Relaxed structures: BeSn on amorphous HfO2

The learned potential PET-MAD made the oxide and the electrode by melting and quenching. DFT then relaxed the atoms toward forces of 0.1 eV/Å.

A periodic stack of oxide and electrode (Be35Hf42O84Sn34), relaxed in r2SCAN:
195
Lattice="10.5 0 0 0 10.5 0 0 0 27.4417" pbc="T T T"
Hf 4.065 5.902 0.105
O 9.022 3.317 0.165
Hf 5.575 0.357 0.34
O 7.076 9.421 0.884
O 1.366 2.432 0.979
Hf 7.027 7.272 0.979
O 0.325 7.973 1.204
O 5.663 5.918 1.526
O 9.123 0.992 1.575
O 3.495 4.551 1.616
O 0.734 4.919 1.587
O 3.294 7.119 1.71
O 1.935 10.209 1.724
O 4.676 9.738 1.822
Hf 10.387 9.86 1.95
O 6.122 1.365 2.094
O 8.672 6.726 2.238
Hf 2.043 3.533 2.567
Hf 0.117 6.469 2.616
Hf 3.186 8.899 2.813
O 6.594 7.883 2.929
Hf 6.809 9.881 2.969
Hf 4.363 5.76 3.085
O 8.898 9.163 3.195
Hf 9.168 2.148 3.326
O 3.027 1.956 3.441
O 0.106 0.506 3.638
Hf 5.022 1.991 3.624
O 5.357 4.029 3.639
O 1.296 7.859 3.627
O 0.402 3.249 3.708
O 7.855 0.856 4.147
O 8.103 3.651 4.097
O 2.628 4.979 4.052
Hf 8.195 7.369 4.249
O 4.196 7.53 4.181
O 5.273 0.063 4.261
O 9.727 5.86 4.375
O 2.526 9.864 4.609
Hf 1.516 1.213 4.995
O 7.283 9.113 5.142
O 6.653 6.36 5.153
Hf 9.232 10.236 5.305
O 9.877 1.974 5.441
Hf 6.498 4.21 5.407
O 5.828 2.241 5.54
O 9.796 8.259 5.47
Hf 9.695 4.083 5.583
Hf 1.342 8.441 5.575
O 2.392 2.712 5.964
Hf 4.954 7.245 6.026
Hf 6.22 0.206 6.086
Hf 2.688 4.62 6.079
O 4.682 5.157 6.08
O 0.656 10.286 6.201
O 2.779 7.106 6.409
O 0.761 5.031 6.547
O 8.059 4.408 6.567
O 4.969 9.193 6.698
O 8.12 0.297 6.889
Be 2.711 7.103 8.006
Be 0.717 5.165 8.112
Be 4.725 8.965 8.212
Be 8.163 0.546 8.376
Sn 9.903 2.924 8.75
Sn 5.761 1.267 8.931
Sn 3.327 4.224 9.026
Sn 2.706 0.625 9.129
Be 4.636 6.894 9.107
Sn 0.454 7.519 9.254
Sn 6.961 7.936 9.362
Sn 7.034 4.704 9.543
Be 9.479 5.448 9.701
Be 3.131 8.475 9.669
Sn 10.255 10.467 9.691
Be 7.781 2.103 10.129
Be 0.885 4.286 10.256
Be 2.768 6.47 10.303
Be 4.852 9.733 10.318
Be 2.465 2.51 10.939
Be 4.646 5.452 10.939
Be 9.341 3.517 11.167
Be 4.844 7.666 11.156
Be 6.218 1.022 11.411
Be 2.617 4.671 11.618
Be 3.907 0.799 11.652
Sn 8.771 8.544 11.821
Be 3.465 8.975 11.928
Sn 4.934 3.189 12.241
Be 0.975 3.378 12.236
Be 7.797 2.411 12.266
Be 3.342 6.601 12.389
Be 5.426 9.651 12.353
Sn 8.204 5.699 12.459
Sn 0.34 0.92 12.615
Sn 1.139 8.492 12.964
Be 2.694 2.161 13.091
Be 9.554 3.341 13.338
Be 4.779 7.789 13.364
Sn 7.649 0.202 13.475
Sn 0.844 5.51 13.626
Sn 3.564 10.349 14.211
Be 1.002 2.924 14.434
Sn 7.312 3.745 14.549
Sn 3.507 6.282 14.952
Sn 6.553 8.482 14.966
Sn 3.553 3.405 15.111
Be 9.841 3.861 15.434
Sn 10.295 1.007 15.811
Sn 1.186 8.888 15.973
Sn 9.217 7.054 16.081
Be 1.107 3.241 16.551
Be 8.088 4.283 16.883
Sn 5.382 10.087 17.144
Sn 7.881 1.453 17.419
Be 10.199 4.706 17.407
Sn 3.991 6.965 17.716
Sn 3.913 2.301 17.75
Sn 2.095 4.732 18.333
Sn 6.082 4.928 18.293
Be 8.707 5.997 18.41
Sn 7.374 8.239 18.418
Sn 2.682 9.47 18.509
Sn 0.81 1.562 18.631
Sn 10.378 8.133 18.87
Be 8.989 10.359 19.192
Sn 8.697 3.601 19.385
Be 0.15 5.632 19.605
O 5.839 1.778 20.45
Be 6.558 6.333 20.485
Hf 4.677 3.31 20.561
O 8.688 0.186 20.682
O 0.454 5.412 21.138
O 6.122 9.232 21.2
O 3.294 4.756 21.344
Hf 1.575 3.66 21.355
O 7.77 6.693 21.427
O 5.37 6.753 21.379
Hf 6.824 0.501 21.523
O 3.18 2.222 21.526
Hf 10.462 0.279 21.648
O 0.196 2.254 21.968
O 1.882 10.165 21.961
O 5.703 4.193 22.176
Hf 9.548 6.293 22.25
O 10.203 8.646 22.351
Hf 6.615 7.962 22.616
Hf 4.301 5.779 22.739
O 7.683 1.832 22.893
O 9.049 4.419 22.92
Hf 3.417 0.733 22.985
O 5.363 0.725 23.093
Hf 1.65 8.457 23.131
O 2.564 6.688 23.188
Hf 7.208 3.69 23.346
O 1.374 3.885 23.417
O 7.471 9.743 23.402
O 10.06 0.535 23.62
O 3.365 9.332 23.843
O 0.202 6.539 23.938
O 8.306 7.316 23.865
Hf 10.23 2.659 23.999
O 5.229 7.372 23.975
O 3.791 4.672 24.383
Hf 9.277 9.171 24.375
O 2.977 1.689 24.614
Hf 6.846 0.873 24.706
O 5.896 2.778 24.834
Hf 1.766 5.404 24.763
O 0.849 8.989 24.822
O 7.4 4.956 24.915
O 8.426 2.508 25.132
O 10.284 4.347 25.296
Hf 9.091 6.15 25.465
Hf 4.292 8.487 25.511
Hf 4.016 3.092 25.655
O 8.395 10.428 25.681
O 5.503 10.127 25.802
O 2.863 6.949 26.037
O 0.451 1.978 26.064
O 9.431 8.034 26.113
O 2.421 4.209 26.446
Hf 7.205 3.838 26.568
O 0.532 6.108 26.583
Hf 0.971 8.127 26.723
O 2.733 9.447 26.661
O 5.238 4.296 26.89
Hf 9.137 1.288 26.969
O 6.959 1.664 26.957
O 5.355 7.435 26.951
O 3.912 1.554 27.234
Hf 0.459 3.951 27.227
O 7.931 5.807 27.163
Hf 2.004 0.754 27.298
O 0.126 10.232 27.328

A periodic stack of oxide and electrode (Be35Hf42O84Sn34), relaxed in r2SCAN:
195
Lattice="10.5 0 0 0 10.5 0 0 0 27.1615" pbc="T T T"
Hf 7.691 0.32 0.262
Hf 5.513 3.285 0.317
O 9.612 7.89 0.422
O 4.756 1.348 0.54
O 7.308 2.244 0.686
O 1.197 5.859 1.065
Hf 2.698 7.543 1.086
O 3.986 9.161 1.156
O 9.487 10.254 1.17
O 3.95 3.457 1.638
Hf 5.715 8.347 1.628
O 9.639 3.364 1.686
O 2.383 1.021 1.794
O 7.128 6.848 1.839
Hf 0.323 1.393 1.857
O 6.229 4.229 1.995
O 4.29 6.641 1.997
O 6.652 10.154 1.992
O 1.564 8.476 2.392
Hf 10.042 8.487 2.474
Hf 4.175 1.533 2.605
Hf 7.764 3.018 2.631
Hf 0.297 4.843 2.622
O 9.52 6.457 2.758
Hf 4.365 4.901 2.971
O 0.942 2.859 3.215
O 8.796 1.348 3.348
O 6.208 1.749 3.407
O 2.332 5.128 3.396
O 0.37 10.449 3.362
O 8.489 8.763 3.743
Hf 7.65 6.615 3.812
O 6.024 8.316 3.849
O 3.909 0.007 3.916
O 8.282 4.479 3.991
Hf 7.11 10.426 3.959
O 3.73 2.784 4.194
O 5.745 5.428 4.384
O 3.195 7.788 4.504
O 0.547 7.854 4.501
Hf 1.949 9.558 4.461
O 0.395 5.002 4.832
Hf 1.822 3.298 4.964
Hf 10.048 0.979 5.056
O 1.867 1.195 5.063
Hf 1.926 6.38 5.212
Hf 4.784 8.475 5.519
O 8.701 6.602 5.558
O 8.225 0.468 5.685
Hf 3.919 1.106 5.829
O 10.213 2.833 5.798
O 5.857 10.336 5.76
O 3.091 4.818 5.868
O 0.31 9.839 5.931
Hf 9.042 4.531 5.955
O 3.253 9.674 6.196
Hf 5.134 4.856 6.316
Hf 10.035 7.998 6.364
O 5.066 6.868 6.538
O 4.858 2.742 6.621
O 7.136 4.241 6.597
Be 7.151 0.059 6.712
O 1.077 6.96 6.883
Sn 2.042 2.01 8.092
Be 4.779 2.756 8.166
Be 7.004 4.049 8.156
Sn 8.159 8.943 8.521
Sn 9.129 5.485 8.935
Sn 6.899 1.268 9.009
Be 4.97 4.742 9.176
Sn 0.813 9.593 9.179
Sn 3.983 10.479 9.246
Sn 9.796 1.717 9.428
Sn 5.043 7.488 9.412
Be 3.162 3.646 9.641
Be 6.92 5.187 10.017
Be 7.539 7.375 10.19
Be 3.308 5.793 10.257
Be 1.71 2.134 10.602
Sn 0.833 4.556 10.643
Sn 1.365 7.464 11.364
Be 6.012 7.994 11.717
Sn 6.107 0.29 11.786
Sn 3.917 2.33 11.846
Sn 7.812 3.017 11.936
Sn 5.247 4.892 11.891
Be 3.958 7.255 11.973
Sn 1.417 0.073 12.095
Sn 8.557 7.582 12.418
Sn 9.011 0.065 12.644
Be 4.499 9.103 12.984
Sn 9.871 5.042 13.168
Be 2.496 8.244 13.412
Sn 6.038 6.959 14.086
Be 2.905 10.139 14.194
Be 5.088 0.024 14.585
Sn 3.374 2.151 14.68
Sn 9.732 2.258 14.699
Be 8.414 8.643 14.73
Sn 6.344 2.343 14.857
Be 7.443 0.078 14.979
Be 4.08 8.451 14.992
Be 1.143 9.071 15.07
Be 1.237 0.769 15.272
Sn 0.667 6.395 15.426
Be 9.63 10.296 15.429
Sn 3.441 5.489 15.587
Be 6.183 8.908 15.664
Sn 6.847 4.854 16.343
Be 9.984 8.385 16.423
Be 6.102 0.343 16.706
Be 7.979 9.473 16.667
Be 8.072 1.162 16.778
Sn 1.644 2.542 17.151
Sn 4.055 8.785 17.515
Sn 1.329 9.978 17.521
Be 6.33 2.329 17.73
Sn 9.157 3.09 17.888
Be 4.686 4.139 17.959
Sn 7.086 7.49 18.086
Be 8.409 5.393 18.256
Sn 4.104 1.159 18.435
Sn 2.919 6.08 18.538
Sn 10.391 6.742 18.591
Be 6.816 4.138 18.837
Sn 9.297 9.548 18.897
Be 2.759 3.435 19.346
Be 4.865 7.538 19.486
Be 5.236 3.027 19.61
Be 5.059 5.239 19.804
O 6.71 0.023 20.078
Hf 7.411 1.824 20.532
O 2.131 2.896 20.646
O 9.367 1.948 20.653
Hf 8.574 5.05 20.861
Be 6.235 6.675 20.987
O 5.353 2.502 21.082
O 5.148 7.88 21.089
O 5.267 5.416 21.379
Hf 3.44 1.486 21.532
O 7.669 6.737 21.544
O 10.399 4.523 21.577
O 2.323 5.896 21.565
Hf 0.43 2.417 21.721
Hf 5.998 9.761 21.713
O 1.548 0.575 21.778
O 7.546 3.673 21.817
O 4.253 10.335 22.187
O 10.167 7.884 22.261
O 7.15 0.87 22.44
Hf 3.841 6.723 22.385
Hf 0.718 6.136 22.679
Hf 5.663 3.766 22.795
Hf 0.468 9.705 22.929
O 2.179 8.044 23.059
O 9.936 1.02 23.227
O 3.974 2.607 23.156
Hf 8.4 7.601 23.382
O 6.708 8.81 23.36
O 1.284 2.78 23.533
O 9.254 5.747 23.631
O 4.076 5.069 23.651
O 6.496 5.388 23.886
Hf 8.023 1.262 24.213
O 6.763 2.903 24.338
O 1.611 5.388 24.279
O 4.506 7.53 24.269
O 9.328 9.207 24.27
Hf 2.819 3.603 24.585
O 1.271 10.112 24.713
O 9.227 2.905 24.824
Hf 8.11 4.552 24.877
Hf 2.615 8.288 25.048
Hf 0.485 1.862 25.228
O 7.558 7.291 25.22
O 0.58 7.558 25.31
Hf 5.944 8.881 25.331
Hf 5.125 5.821 25.407
O 6.737 0.273 25.507
O 2.727 1.776 25.553
O 4.065 9.659 25.632
O 9.2 0.62 25.915
O 1.12 3.682 26.043
O 4.282 4.102 26.054
Hf 0.799 5.672 26.212
Hf 10.368 9.339 26.24
O 2.884 6.664 26.314
O 9.281 5.43 26.393
O 6.748 4.915 26.492
O 5.5 7.277 26.781
O 1.841 9.05 26.94
Hf 2.993 0.416 26.991
O 0.854 0.926 27.056
Hf 7.908 6.79 27.132
O 7.109 8.883 27.147

A periodic stack of oxide and electrode (Be35Hf42O84Sn34), relaxed in r2SCAN:
195
Lattice="10.5 0 0 0 10.5 0 0 0 27.0634" pbc="T T T"
O 8.424 10.473 0.012
Hf 4.498 3.728 0.067
O 1.31 0.986 0.306
Hf 0.976 4.78 0.259
Hf 3.122 0.023 0.378
O 6.101 1.004 0.497
O 9.633 5.71 0.659
Hf 6.589 9.553 0.891
O 7.073 5.402 1.072
O 1.875 6.469 1.22
O 7.658 7.85 1.341
O 8.12 2.515 1.365
O 4.537 6.395 1.396
Hf 10.194 1.427 1.521
O 0.019 3.465 1.468
O 2.777 4.056 1.455
O 5.128 3.237 1.869
Hf 8.707 4.449 2.024
Hf 1.019 8.258 2.008
O 2.698 9.324 2.041
O 10.281 9.847 2.037
O 4.011 0.903 2.145
O 5.404 8.765 2.429
O 7.469 0.001 2.512
Hf 6.366 1.749 2.546
Hf 6.321 6.84 2.531
O 1.463 1.644 2.758
Hf 3.146 5.854 2.921
Hf 3.27 2.695 3.017
O 9.927 5.089 3.542
O 7.386 5.383 3.529
O 9.617 1.233 3.599
O 2.12 7.378 3.597
O 10.185 7.873 3.631
Hf 4.16 9.791 3.636
Hf 8.896 9.611 3.731
O 7.505 2.905 3.757
O 2.205 4.463 4.043
O 4.79 6.474 4.002
O 7.656 7.972 3.975
O 5.397 0.828 4.17
O 4.754 3.469 4.355
Hf 1.075 0.917 4.577
Hf 8.766 6.431 4.736
O 2.413 9.795 4.699
O 2.762 1.996 4.905
Hf 6.561 4.286 5.232
O 10.435 9.79 5.223
O 7.886 0.198 5.315
Hf 8.664 2.129 5.283
Hf 0.501 4.464 5.297
Hf 1.216 8.149 5.337
O 5.168 9.096 5.448
O 0.165 2.46 5.577
O 8.769 4.277 5.633
O 0.104 6.425 5.762
O 7.012 6.272 5.89
Hf 5.098 7.055 6.012
Hf 6.035 0.413 6.096
O 6.83 2.471 6.191
Hf 3.715 3.292 6.191
O 3.008 7.363 6.176
O 4.896 4.948 6.328
O 1.957 4.13 6.755
O 4.467 1.544 6.899
Be 2.943 7.558 7.684
Be 1.458 4.078 8.226
Be 4.557 1.483 8.435
Sn 0.697 8.429 8.549
Sn 9.809 0.737 8.576
Sn 9.733 5.24 8.807
Sn 5.179 6.973 9.114
Sn 8.145 7.735 9.134
Sn 6.729 10.491 9.07
Sn 3.659 9.69 9.238
Sn 2.121 1.957 9.532
Sn 4.853 3.833 9.527
Sn 7.765 3.011 9.635
Sn 2.235 6.063 9.654
Be 10.393 2.994 9.948
Be 9.939 9.339 10.54
Be 1.689 8.807 10.977
Be 10.432 0.873 11.106
Be 3.661 7.44 11.254
Be 0.981 2.627 11.833
Sn 10.487 5.019 11.773
Be 3.628 9.591 11.762
Sn 7.677 0.5 11.947
Be 1.952 0.597 12.093
Be 9.241 2.562 12.059
Sn 4.738 1.327 12.225
Sn 4.801 5.053 12.251
Sn 8.63 7.856 12.468
Be 0.344 9.558 12.524
Sn 7.678 4.373 12.851
Sn 5.287 8.268 13.017
Be 2.364 8.383 13.043
Be 0.053 1.25 13.221
Sn 2.779 3.284 13.489
Sn 1.648 6.227 13.974
Be 8.78 2.174 14.265
Sn 8.909 10.087 14.743
Sn 1.649 10.172 14.734
Be 3.407 8.212 15.12
Sn 4.849 0.369 15.221
Sn 7.852 6.324 15.274
Be 5.657 7.637 15.454
Be 2.643 2.011 15.651
Sn 0.258 2.988 15.745
Sn 4.142 5.6 15.716
Be 4.572 3.048 15.768
Sn 7.141 3.228 15.804
Sn 0.16 6.515 16.445
Be 4.526 8.903 16.984
Be 9.122 4.494 17.171
Sn 7.235 9.515 17.245
Be 2.461 8.216 17.287
Be 3.825 1.783 17.37
Sn 0.172 9.663 17.388
Be 1.792 2.099 17.649
Be 3.371 3.78 17.575
Be 2.946 10.336 17.704
Be 5.557 2.919 17.83
Be 0.642 4.465 17.999
Sn 6.019 6.892 18.012
Be 7.191 4.514 18.24
Sn 10.002 2.1 18.609
Sn 2.68 6.042 18.572
Sn 5.291 0.548 18.915
Be 4.934 4.627 19.002
Be 3.838 8.461 19.052
Be 9.257 4.491 19.317
Be 2.02 3.383 19.37
Be 6.718 2.887 19.632
O 4.803 4.67 20.52
O 3.942 8.443 20.583
O 0.968 7.253 20.659
O 9.589 4.917 20.781
O 1.241 0.17 20.928
O 2.02 3.417 20.946
O 6.712 6.79 20.87
Hf 1.126 5.382 21.144
O 6.636 2.885 21.159
Hf 4.606 6.595 21.3
Hf 7.664 5.019 21.471
O 9.284 9.066 21.51
Hf 0.837 1.835 21.737
Hf 0.744 8.873 21.657
Hf 4.491 9.924 21.946
O 6.612 10.366 21.887
Hf 7.544 8.376 21.952
O 3.984 1.418 22.144
Hf 4.679 3.373 22.054
O 9.459 1.621 22.26
O 2.974 5.878 22.368
Hf 7.529 1.625 22.695
O 5.734 5.138 22.75
O 8.458 6.51 22.739
O 5.293 8.042 22.694
O 2.538 9.367 22.875
O 8.027 3.782 23.107
O 0.666 5.011 23.174
O 0.448 7.909 23.479
O 1.679 1.765 23.583
O 5.806 2.549 23.661
O 3.564 3.59 23.803
O 7.462 8.782 23.871
O 4.872 10.25 24.078
Hf 9.874 6.267 24.217
Hf 3.798 1.501 24.276
Hf 2.433 5.177 24.295
Hf 6.72 4.549 24.441
O 7.811 0.957 24.628
Hf 5.516 8.38 24.728
Hf 1.768 8.883 24.688
O 3.464 7.565 24.897
O 0.088 10.213 24.888
O 8.498 5.192 25.303
O 6.178 6.396 25.343
Hf 8.697 9.605 25.267
O 2.606 0.18 25.361
Hf 0.842 1.611 25.48
O 1.085 6.148 25.565
O 1.405 3.601 25.72
O 9.341 7.695 25.657
O 6.315 3.475 26.138
O 3.536 5.262 26.167
O 6.963 8.646 26.173
O 3.853 2.04 26.352
O 9.649 2.111 26.376
Hf 7.639 1.857 26.494
Hf 7.859 6.654 26.69
Hf 3.385 7.213 26.943
O 1.876 8.673 26.865
O 4.566 9.014 26.866

A periodic stack of oxide and electrode (Be35Hf42O84Sn34), relaxed in r2SCAN:
195
Lattice="10.5 0 0 0 10.5 0 0 0 27.0874" pbc="T T T"
Hf 5.718 4.338 0.035
O 4.888 0.388 0.095
Hf 3.337 1.904 0.345
Hf 3.607 7.053 0.31
Hf 7.48 7.067 0.422
O 1.403 1.28 0.688
O 7.313 10.187 0.912
O 9.218 2.858 0.968
O 9.362 6.075 1.02
O 5.582 7.712 1.065
O 1.819 6.381 1.208
Hf 7.364 1.787 1.445
O 3.307 8.821 1.371
O 5.487 2.849 1.546
O 6.972 5.255 1.5
O 0.717 9.354 1.453
O 4.327 5.468 1.571
Hf 5.261 9.709 1.667
Hf 9.218 9.404 1.805
O 2.934 3.24 1.965
Hf 9.044 4.498 2.17
O 3.561 0.75 2.271
O 7.898 7.921 2.352
Hf 2.414 5.143 2.655
O 8.861 0.582 2.795
Hf 2.113 9.956 2.769
O 6.077 0.865 2.928
O 0.433 4.127 2.882
O 7.818 3.021 2.957
Hf 5.813 5.503 3.191
Hf 4.372 2.406 3.32
O 4.927 9.239 3.622
O 9.949 8.715 3.734
O 1.025 0.832 3.87
O 8.036 5.356 3.856
O 3.878 5.989 3.999
O 5.686 3.825 4.238
Hf 0.916 2.787 4.294
O 1.44 6.196 4.301
Hf 8.083 7.543 4.315
O 2.803 3.668 4.388
O 2.396 8.744 4.391
O 6.129 7.013 4.487
Hf 9.23 0.321 4.763
Hf 5.87 0.092 4.915
O 9.558 2.399 4.912
Hf 7.605 3.269 4.944
Hf 4.265 7.851 4.926
O 7.689 9.423 4.897
O 4.374 1.35 4.988
Hf 0.662 7.929 5.233
O 7.383 1.363 5.427
O 9.389 6.914 5.678
Hf 2.572 5.215 5.841
O 0.857 4.008 5.995
O 10.445 9.744 6.088
O 5.177 9.14 6.228
O 8.143 4.272 6.601
O 3.689 6.819 6.566
Hf 9.921 5.211 6.732
O 1.118 6.576 6.78
Be 10.302 10.026 7.608
Be 5.522 9.041 7.709
Sn 4.138 3.428 7.802
Be 3.965 7.001 8.088
Be 7.977 4.089 8.204
Be 0.917 6.558 8.349
Sn 8.13 8.93 8.625
Sn 9.745 2.025 8.751
Sn 6.356 6.189 8.908
Sn 2.088 10.006 8.924
Sn 6.443 2.23 9.031
Be 9.109 6.45 9.127
Be 10.318 4.676 9.228
Be 0.08 8.398 9.267
Be 4.315 8.894 9.433
Be 6.076 10.265 9.403
Sn 2.65 5.204 9.618
Sn 2.126 2.328 9.675
Be 2.346 7.666 9.712
Be 0.408 6.553 10.519
Be 10.039 10.088 10.641
Be 9.227 8.052 11.03
Be 7.803 9.792 11.003
Be 0.908 8.562 11.356
Sn 6.434 3.489 11.649
Sn 8.79 5.603 11.665
Sn 9.061 1.619 11.847
Sn 5.319 9.466 11.756
Sn 5.628 6.33 11.883
Sn 2.591 6.813 12.254
Be 7.536 8.106 12.536
Sn 2.492 2.477 12.613
Be 9.321 9.41 12.638
Sn 1.31 10.349 12.999
Be 7.346 10.382 13.026
Sn 0.659 4.831 13.132
Sn 5.338 1.482 13.321
Be 9.116 0.447 14.232
Be 8.192 9.097 14.679
Sn 9.478 2.962 15.036
Sn 6.844 6.846 14.969
Be 10.437 9.303 15.016
Be 6.971 0.487 15.226
Sn 9.983 6.69 15.167
Sn 6.702 3.907 15.323
Be 0.361 0.875 15.362
Sn 3.345 3.927 15.514
Sn 3.087 6.99 15.52
Sn 5 9.249 15.594
Sn 2.772 0.802 15.93
Be 5.159 1.804 15.854
Be 9.028 0.032 16.314
Be 1.067 8.066 16.688
Be 0.558 10.056 17.121
Sn 0.994 3.266 17.372
Sn 7.171 1.748 17.56
Sn 8.044 8.305 17.665
Be 2.851 9.312 17.68
Be 4.791 7.505 17.819
Sn 6.921 5.545 17.984
Sn 0.145 6.116 18.131
Be 9.937 1.205 18.19
Be 2.535 7.193 18.158
Sn 3.979 5.145 18.294
Be 1.765 0.785 18.387
Sn 4.007 1.957 18.558
Sn 5.564 9.74 18.571
Be 1.211 8.852 18.884
O 9.418 1.284 19.622
Be 3.643 8.411 19.555
O 0.499 8.854 20.278
Hf 0.384 0.343 20.709
Hf 7.697 1.604 20.843
O 7.764 3.527 20.923
O 1.778 5.752 21.067
O 3.829 8.176 21.102
O 5.696 1.34 21.196
O 5.803 5.623 21.236
Hf 0.218 7.028 21.226
O 6.527 9.38 21.195
Hf 3.919 6.07 21.273
O 8.68 7.26 21.368
O 3.41 4.017 21.496
O 8.999 10.455 21.636
O 3.146 0.817 21.713
Hf 7.694 5.338 21.812
O 0.249 2.243 21.972
Hf 1.366 3.96 22.024
Hf 4.714 9.862 21.959
O 9.964 5.112 22.141
Hf 4.444 2.488 22.27
Hf 7.756 8.702 22.503
O 0.805 10.394 22.679
O 7.793 1.675 22.937
O 0.973 7.589 22.916
O 7.099 6.863 23.267
Hf 9.688 0.975 23.409
O 3.889 6.366 23.429
O 2.708 2.728 23.545
O 7.853 4.413 23.642
O 5.79 8.974 23.609
O 3.23 9.323 23.616
Hf 2.354 0.696 23.674
O 4.616 0.87 23.685
O 5.401 3.48 23.723
O 1.278 4.659 23.863
O 8.819 9.691 24.105
Hf 2.38 7.596 24.235
Hf 9.738 4.825 24.282
Hf 7.055 2.678 24.524
Hf 5.728 6.932 24.698
O 9.306 2.636 24.822
O 0.636 0.958 24.974
Hf 3.057 4.273 25.04
O 9.717 6.63 24.962
Hf 4.879 10.092 25.219
O 6.734 0.667 25.283
O 4.142 8.117 25.674
O 2.907 0.337 25.762
O 2.183 6.085 25.774
O 1.276 8.34 25.883
O 6.73 8.352 25.91
Hf 8.068 9.845 25.938
O 4.531 5.584 25.95
O 6.925 5.785 26.049
O 4.386 3.091 26.176
O 1.978 3.166 26.288
O 10.374 4.557 26.253
Hf 0.017 2.545 26.533
O 7.082 2.948 26.604
Hf 1.057 10.179 26.593
Hf 0.242 6.578 26.651
O 9.596 0.369 26.895
O 9.121 8.312 27.06
